Relaxed structures from a DFT study of these cases:
- tris(tert-butoxy)(hydroxy)silane adsorbed on methylated amorphous SiO2 (a model of SiOCH), with 2.8 Si-CH3 and 1.4 OH per nm²
- the reaction O-H* + Si(OH)(OtBu)3 → O-Si(OH)(OtBu)2* + tBuOH (Si(OH)(OtBu)3 = tris(tert-butoxy)(hydroxy)silane) on methylated amorphous SiO2 (a model of SiOCH), with 2.8 Si-CH3 and 1.4 OH per nm²
- the reaction OH* + Si(OH)(OtBu)3 → C12H27O4Si* + H2O (Si(OH)(OtBu)3 = tris(tert-butoxy)(hydroxy)silane) on methylated amorphous SiO2 (a model of SiOCH), with 2.8 Si-CH3 and 1.4 OH per nm²
- the reaction Si(OH)(OtBu)3 → C12H27O4Si* + H* (by O-H scission, opening one of the surface's Si-O bonds; Si(OH)(OtBu)3 = tris(tert-butoxy)(hydroxy)silane) on methylated amorphous SiO2 (a model of SiOCH), with 2.8 Si-CH3 and 1.4 OH per nm²
- the reaction O-H* + Si(OH)(OtBu)3 → O-Si(OtBu)3* + H2O (Si(OH)(OtBu)3 = tris(tert-butoxy)(hydroxy)silane) on methylated amorphous SiO2 (a model of SiOCH), with 2.8 Si-CH3 and 1.4 OH per nm²

They can include metastable forms and reference structures, such as a clean host or a free molecule. Learned potentials proposed many of the starting structures, and made any amorphous part.

A slab (C16H46O59Si30), relaxed in r2SCAN+rVV10 with the first 34 atoms held:
151
Lattice="12.0481 0 0 -0.1842 12.0409 0 0 0 35" pbc="T T F"
H 6.495 8.504 6
H 1.397 2.37 6.221
H 5.891 4.253 6.189
H 11.44 11.547 6.236
O 0.269 11.59 6.618
O 0.771 2.226 6.933
O 8.161 3.645 7.092
H 10.634 4.226 7.212
Si 6.606 3.958 7.436
Si 6.571 8.685 7.449
Si 0.771 0.764 7.654
O 7.192 10.182 7.744
H 2.94 4.14 7.884
Si 9.444 3.98 8.027
O 5.941 2.668 8.148
O 7.549 7.546 8.092
O 5.076 8.57 8.086
O 2.237 0.405 8.21
O 6.488 5.182 8.481
O 9.145 0.083 8.704
O 11.695 0.874 8.784
O 9.067 5.368 8.81
O 3.884 10.753 8.875
O 9.703 2.679 8.951
Si 7.654 6.183 8.968
Si 7.948 10.878 9
Si 3.326 0.06 9.346
Si 10.2 1.178 9.301
Si 4.285 9.267 9.312
O 8.806 9.659 9.647
O 2.968 8.441 9.835
O 6.863 11.426 10.101
O 5.329 9.28 10.562
O 2.308 11.819 10.685
Si 3.021 4.298 9.329
O 3.038 5.894 9.45
O 4.474 1.16 9.661
Si 5.367 2.51 9.666
O 4.385 3.738 9.995
O 1.803 3.612 10.153
O 7.311 6.464 10.516
Si 2.858 7.017 10.566
O 6.552 2.615 10.786
O 10.326 1.09 10.908
Si 9.197 9.488 11.217
O 1.407 6.774 11.251
O 10.657 10.072 11.501
O 11.737 3.247 11.555
O 4.138 7.025 11.576
Si 1.308 3.316 11.67
O 9.027 7.97 11.719
Si 7.084 11.465 11.714
Si 10.47 2.33 11.942
O 9.044 3.152 11.871
Si 4.972 8.394 11.915
Si 7.582 2.409 12.021
Si 7.683 7.09 11.951
Si 2.005 0.297 12.132
O 7.932 0.84 12.075
O 8.154 10.338 12.1
O 1.991 1.933 12.21
O 0.305 11.868 12.351
O 6.412 7.958 12.515
O 1.687 4.579 12.646
Si 1.147 6.125 12.72
O 5.848 11.262 12.733
Si 11.405 10.655 12.81
O 3.979 9.235 12.867
O 8.011 5.958 13.032
O 2.738 11.601 13.247
O 11.678 6.132 13.303
O 0.244 9.399 13.302
O 10.746 1.846 13.45
O 7.037 2.774 13.501
O 1.908 7.192 13.697
H 9.202 3.87 13.809
O 10.374 11.297 13.907
Si 3.352 10.267 13.951
Si 1.116 8.493 14.323
Si 5.957 11.244 14.397
Si 10.291 0.747 14.551
Si 8.482 5.782 14.582
O 9.104 4.271 14.683
H 7.111 9.14 14.677
H 8.287 10.441 14.747
O 6.2 0.729 14.899
O 8.745 1.102 14.887
Si 7.312 1.905 14.888
Si 11.301 6.468 14.889
O 9.714 6.794 14.948
O 2.26 9.489 14.869
O 4.53 10.7 14.944
H 2.766 1.277 15.044
C 7.283 10.153 15.045
O 0.05 7.839 15.347
H 1.463 2.442 15.352
H 6.196 5.572 15.449
H 3.153 2.913 15.589
H 6.838 7.203 15.647
C 2.44 2.091 15.691
H 11.464 4.147 15.712
C 7.085 6.142 15.719
O 11.162 0.923 15.882
H 0.93 5.048 15.915
C 11.889 5.113 15.981
H 7.23 10.137 16.137
H 5.981 3.364 16.264
C 6.951 2.88 16.397
H 7.691 3.63 16.641
H 7.333 5.934 16.761
H 3.954 0.166 16.921
H 11.638 5.326 17.022
C 2.37 1.615 17.137
O 1.412 0.537 17.212
H 6.857 2.187 17.233
H 1.046 8.971 17.212
Si 11.853 0.432 17.281
H 9.824 3.13 17.257
H 10.626 8.439 17.335
H 8.884 0.761 17.506
H 4.49 1.744 17.519
O 11.26 10.916 17.454
C 3.693 1.002 17.571
H 1.04 3.214 17.76
C 1.98 2.755 18.068
H 2.76 3.52 18.051
C 1.007 9.459 18.182
H 1.714 10.29 18.184
C 9.846 3.201 18.346
C 10.628 8.829 18.352
O 11.361 1.367 18.509
C 11.645 9.956 18.47
H 3.617 0.641 18.599
C 8.976 0.851 18.59
H 10.656 3.873 18.634
H 9.627 9.197 18.583
H 8.902 3.626 18.692
H 1.309 8.736 18.943
H 8.02 1.195 18.99
C 10.082 1.831 18.968
H 10.872 8.02 19.045
H 8.996 11.902 18.999
H 1.863 2.394 19.09
C 11.593 10.577 19.861
H 0.243 11.411 19.949
H 10.592 10.938 20.092
C 10.193 1.957 20.482
H 11.863 9.823 20.603
H 11.021 2.619 20.739
H 10.375 0.985 20.939
H 9.273 2.371 20.899

A slab (C16H46O59Si30), relaxed in r2SCAN+rVV10 with the first 34 atoms held:
151
Lattice="12.0481 0 0 -0.1842 12.0409 0 0 0 35" pbc="T T F"
H 6.495 8.504 6
H 1.397 2.37 6.221
H 5.891 4.253 6.189
H 11.44 11.547 6.236
O 0.269 11.59 6.618
O 0.771 2.226 6.933
O 8.161 3.645 7.092
H 10.634 4.226 7.212
Si 6.606 3.958 7.436
Si 6.571 8.685 7.449
Si 0.771 0.764 7.654
O 7.192 10.182 7.744
H 2.94 4.14 7.884
Si 9.444 3.98 8.027
O 5.941 2.668 8.148
O 7.549 7.546 8.092
O 5.076 8.57 8.086
O 2.237 0.405 8.21
O 6.488 5.182 8.481
O 9.145 0.083 8.704
O 11.695 0.874 8.784
O 9.067 5.368 8.81
O 3.884 10.753 8.875
O 9.703 2.679 8.951
Si 7.654 6.183 8.968
Si 7.948 10.878 9
Si 3.326 0.06 9.346
Si 10.2 1.178 9.301
Si 4.285 9.267 9.312
O 8.806 9.659 9.647
O 2.968 8.441 9.835
O 6.863 11.426 10.101
O 5.329 9.28 10.562
O 2.308 11.819 10.685
Si 3.016 4.298 9.331
O 3.021 5.893 9.46
O 4.474 1.162 9.662
Si 5.368 2.513 9.67
O 4.382 3.742 9.992
O 1.799 3.608 10.155
O 7.307 6.465 10.516
Si 2.853 7.02 10.574
O 6.542 2.626 10.804
O 10.326 1.087 10.906
Si 9.197 9.484 11.215
O 1.408 6.783 11.277
O 10.67 10.045 11.487
O 11.733 3.248 11.559
O 4.138 7.027 11.578
Si 1.304 3.315 11.672
O 9.02 7.969 11.722
Si 7.088 11.469 11.714
Si 10.47 2.323 11.943
O 9.046 3.151 11.878
Si 4.969 8.397 11.915
Si 7.582 2.412 12.034
Si 7.674 7.092 11.952
Si 2.005 0.297 12.13
O 7.935 0.845 12.064
O 8.164 10.347 12.098
O 1.984 1.932 12.211
O 0.309 11.854 12.337
O 6.408 7.965 12.517
O 1.686 4.576 12.651
Si 1.152 6.122 12.743
O 5.85 11.276 12.734
Si 11.427 10.626 12.789
O 3.975 9.241 12.865
O 7.989 5.96 13.035
O 11.687 6.13 13.334
O 0.278 9.376 13.278
O 2.735 11.608 13.25
O 10.756 1.816 13.439
O 7.066 2.761 13.53
O 1.921 7.176 13.73
H 9.209 3.893 13.77
Si 3.353 10.274 13.949
O 10.399 11.25 13.896
Si 1.13 8.486 14.332
Si 5.953 11.256 14.399
Si 10.309 0.704 14.53
Si 8.484 5.783 14.579
O 9.138 4.285 14.651
H 7.043 9.124 14.691
H 8.265 10.389 14.713
O 8.757 1.01 14.847
O 6.203 0.737 14.919
Si 7.362 1.87 14.904
Si 11.286 6.493 14.909
O 9.697 6.824 14.935
O 2.264 9.497 14.877
O 4.525 10.712 14.943
C 7.259 10.137 15.036
H 1.859 1.038 15.115
H 2.881 2.476 15.218
H 1.128 2.618 15.433
H 6.195 5.575 15.439
O 0.047 7.864 15.356
C 1.996 1.988 15.633
C 7.102 6.097 15.746
O 11.202 0.844 15.846
H 6.886 7.168 15.762
H 11.334 4.218 15.887
H 0.865 5.035 15.953
C 11.833 5.171 16.056
H 7.225 10.144 16.127
H 10.183 9.919 16.338
H 6.365 3.503 16.441
C 7.192 2.793 16.476
H 8.107 3.314 16.75
H 7.354 5.796 16.763
H 0.594 10.388 16.8
H 3.128 11.964 16.845
H 4.31 1.37 17
C 2.182 1.743 17.125
H 11.642 5.477 17.087
H 6.962 2.055 17.248
C 3.409 0.875 17.367
Si 11.521 0.943 17.441
H 10.174 8.525 17.416
C 10.053 9.609 17.377
H 3.108 3.664 17.49
O 1.071 1 17.662
H 9.041 9.861 17.697
H 1.363 3.624 17.804
H 0.636 8.959 17.832
C 0.44 10.032 17.82
C 2.291 3.057 17.888
O 10.728 2.256 17.977
C 11.063 10.3 18.28
O 10.765 11.713 18.258
H 3.521 0.678 18.435
H 1.158 10.538 18.464
H 9.452 4.397 18.586
H 2.489 2.864 18.943
H 8.289 2.196 19.049
H 11.127 4.621 19.122
C 10.387 2.605 19.341
C 10.187 4.113 19.343
H 9.225 0.812 19.643
C 9.094 1.892 19.717
C 10.877 9.865 19.728
H 11.05 8.792 19.83
H 0.392 2.711 20.019
H 9.863 10.088 20.061
H 11.666 1.142 20.303
C 11.508 2.222 20.301
H 9.832 4.45 20.318
H 11.58 10.393 20.374
H 8.808 2.144 20.74
H 11.247 2.532 21.315

A slab (C16H48O60Si30), relaxed in r2SCAN+rVV10 with the first 34 atoms held:
154
Lattice="12.0481 0 0 -0.1842 12.0409 0 0 0 35" pbc="T T F"
H 6.495 8.504 6
H 1.397 2.37 6.221
H 5.891 4.253 6.189
H 11.44 11.547 6.236
O 0.269 11.591 6.618
O 0.771 2.226 6.933
O 8.161 3.645 7.092
H 10.633 4.226 7.212
Si 6.606 3.958 7.436
Si 6.571 8.685 7.449
Si 0.771 0.764 7.654
O 7.192 10.182 7.743
H 2.94 4.14 7.884
Si 9.444 3.98 8.027
O 5.941 2.668 8.147
O 7.549 7.546 8.092
O 5.076 8.57 8.086
O 2.237 0.405 8.21
O 6.488 5.182 8.481
O 9.145 0.083 8.704
O 11.695 0.874 8.784
O 9.067 5.368 8.81
O 3.884 10.753 8.875
O 9.703 2.679 8.951
Si 7.654 6.183 8.968
Si 7.948 10.878 9.001
Si 3.326 0.06 9.346
Si 10.2 1.178 9.301
Si 4.285 9.267 9.312
O 8.806 9.659 9.647
O 2.968 8.441 9.835
O 6.863 11.426 10.101
O 5.329 9.28 10.562
O 2.308 11.819 10.685
Si 3.01 4.297 9.33
O 3.003 5.892 9.465
O 4.472 1.164 9.662
Si 5.365 2.516 9.669
O 4.38 3.746 9.988
O 1.797 3.596 10.149
O 7.311 6.462 10.519
Si 2.847 7.022 10.577
O 6.533 2.632 10.808
O 10.322 1.089 10.903
Si 9.203 9.485 11.214
O 1.407 6.794 11.292
O 11.724 3.261 11.544
O 10.68 10.033 11.486
O 4.139 7.025 11.575
Si 1.294 3.315 11.666
O 9.023 7.971 11.719
Si 7.092 11.47 11.715
Si 10.46 2.335 11.93
O 9.034 3.16 11.866
Si 4.975 8.391 11.91
Si 7.572 2.419 12.038
Si 7.682 7.09 11.955
Si 2.003 0.298 12.13
O 7.924 0.852 12.062
O 8.176 10.355 12.097
O 1.967 1.93 12.212
O 0.317 11.832 12.342
O 6.412 7.96 12.517
O 1.693 4.574 12.64
O 5.863 11.262 12.745
Si 1.164 6.118 12.755
Si 11.424 10.615 12.796
O 3.975 9.237 12.857
O 8.015 5.97 13.044
O 0.266 9.362 13.304
O 2.74 11.619 13.257
O 10.747 1.822 13.416
O 11.711 6.12 13.373
O 7.058 2.77 13.536
O 1.943 7.178 13.734
H 9.221 3.883 13.762
Si 3.372 10.283 13.931
O 10.397 11.25 13.891
Si 1.13 8.47 14.341
Si 5.969 11.255 14.412
Si 10.312 0.714 14.52
O 9.162 4.276 14.642
Si 8.509 5.774 14.587
H 7.064 9.126 14.731
H 8.28 10.397 14.742
O 8.756 1.028 14.824
O 6.207 0.738 14.924
Si 7.364 1.877 14.909
O 2.268 9.508 14.867
O 4.532 10.707 14.942
Si 11.315 6.466 14.957
O 9.726 6.8 14.973
C 7.274 10.144 15.065
H 6.231 5.494 15.438
O 0.082 7.84 15.394
C 7.109 6.068 15.738
H 6.841 7.127 15.718
H 11.426 4.156 15.819
O 11.151 0.905 15.867
H 1.426 10.733 15.948
H 11.881 0.276 16.066
H 0.898 5.037 16.06
C 11.856 5.121 16.087
H 7.239 10.163 16.158
H 2.633 1.194 16.266
C 7.215 2.776 16.501
H 6.317 3.394 16.536
O 0.838 11.245 16.523
H 8.084 3.388 16.722
H 7.362 5.809 16.767
H 10.273 10.37 16.778
H 4.224 0.815 16.945
H 3.669 2.494 16.865
C 3.352 1.464 17.041
H 3.785 8.944 17.046
H 11.574 5.353 17.117
H 7.118 2.014 17.279
H 11.087 9.041 17.618
H 2.234 7.075 17.68
C 10.29 9.783 17.697
H 0.737 1.894 17.77
H 9.34 9.251 17.778
H 9.633 0.318 18.059
C 3.914 9.192 18.1
Si 1.09 11.015 18.14
H 4.102 10.263 18.184
O 1.519 9.47 18.343
C 2.733 1.339 18.429
H 1.697 3.228 18.417
C 1.461 2.169 18.54
H 4.786 8.654 18.479
C 2.383 7.315 18.735
O 2.258 11.987 18.695
C 2.672 8.802 18.893
C 10.483 10.677 18.917
O 11.743 11.386 18.861
H 8.417 11.298 19.047
C 9.407 11.752 18.966
H 3.212 6.719 19.119
H 1.476 7.046 19.28
H 4.627 1.11 19.434
H 4.043 2.783 19.366
C 3.74 1.742 19.498
H 0.995 2.024 19.516
H 9.748 0.362 19.828
H 11.286 9.092 20.14
C 10.496 9.844 20.193
H 9.54 9.336 20.332
C 2.814 9.179 20.362
H 3.302 1.628 20.491
H 2.993 10.25 20.462
H 3.65 8.642 20.814
H 1.903 8.922 20.906
H 10.681 10.485 21.057
